Relaxed structures: VNO2F6

In VNO2F6, every F atom was replaced by H or Cl. Each began in the structure of VNO2F6, and the atoms and the lattice relaxed within its symmetry.

VNO2F6 (Cmmm), relaxed in rev-vdW-DF2 (VASP):
{"group": "Cmmm", "cell": {"a": 6.765, "b": 6.776, "c": 5.444}, "sites": [["F", "4g", 0.2356, 0.5, 0], ["F", "8n", 0, 0.1869, 0.2361], ["N", "2c", 0, 0.5, 0.5], ["O", "4h", 0.1681, 0.5, 0.5], ["V", "2a", 0, 0, 0]]}

VNO2F6 (Cmmm), relaxed in r2SCAN+D3(BJ) (VASP):
{"group": "Cmmm", "cell": {"a": 6.628, "b": 6.692, "c": 5.4}, "sites": [["F", "4g", 0.2321, 0.5, 0], ["F", "8n", 0, 0.1877, 0.2367], ["N", "2c", 0, 0.5, 0.5], ["O", "4h", 0.1705, 0.5, 0.5], ["V", "2a", 0, 0, 0]]}

VNO2F6 (Cmmm), relaxed in LDA+U (SIESTA) (doubtful: it relaxed to a cell whose proportions differ from the given one's by over 8%):
{"group": "Cmmm", "cell": {"a": 6.125, "b": 6.504, "c": 5.252}, "sites": [["F", "4g", 0.2121, 0.5, 0], ["F", "8n", 0, 0.1916, 0.2435], ["N", "2c", 0, 0.5, 0.5], ["O", "4h", 0.1864, 0.5, 0.5], ["V", "2a", 0, 0, 0]]}

VNO2Cl6 (Cmmm), unstable to distortion according to a learned potential, relaxed in rev-vdW-DF2 (VASP):
{"group": "Cmmm", "cell": {"a": 7.583, "b": 8.501, "c": 6.568}, "sites": [["Cl", "4g", 0.2065, 0.5, 0], ["Cl", "8n", 0, 0.1892, 0.2466], ["N", "2c", 0, 0.5, 0.5], ["O", "4h", 0.1512, 0.5, 0.5], ["V", "2a", 0, 0, 0]]}

VNO2Cl6 (Cmmm), unstable to distortion according to a learned potential, relaxed in r2SCAN+D3(BJ) (VASP):
{"group": "Cmmm", "cell": {"a": 7.611, "b": 8.501, "c": 6.551}, "sites": [["Cl", "4g", 0.2081, 0.5, 0], ["Cl", "8n", 0, 0.1883, 0.2462], ["N", "2c", 0, 0.5, 0.5], ["O", "4h", 0.1493, 0.5, 0.5], ["V", "2a", 0, 0, 0]]}

VNO2Cl6 (Cmmm), unstable to distortion according to a learned potential, relaxed in LDA+U (SIESTA):
{"group": "Cmmm", "cell": {"a": 7.24, "b": 8.077, "c": 6.288}, "sites": [["Cl", "4g", 0.198, 0.5, 0], ["Cl", "8n", 0, 0.1969, 0.2544], ["N", "2c", 0, 0.5, 0.5], ["O", "4h", 0.1598, 0.5, 0.5], ["V", "2a", 0, 0, 0]]}
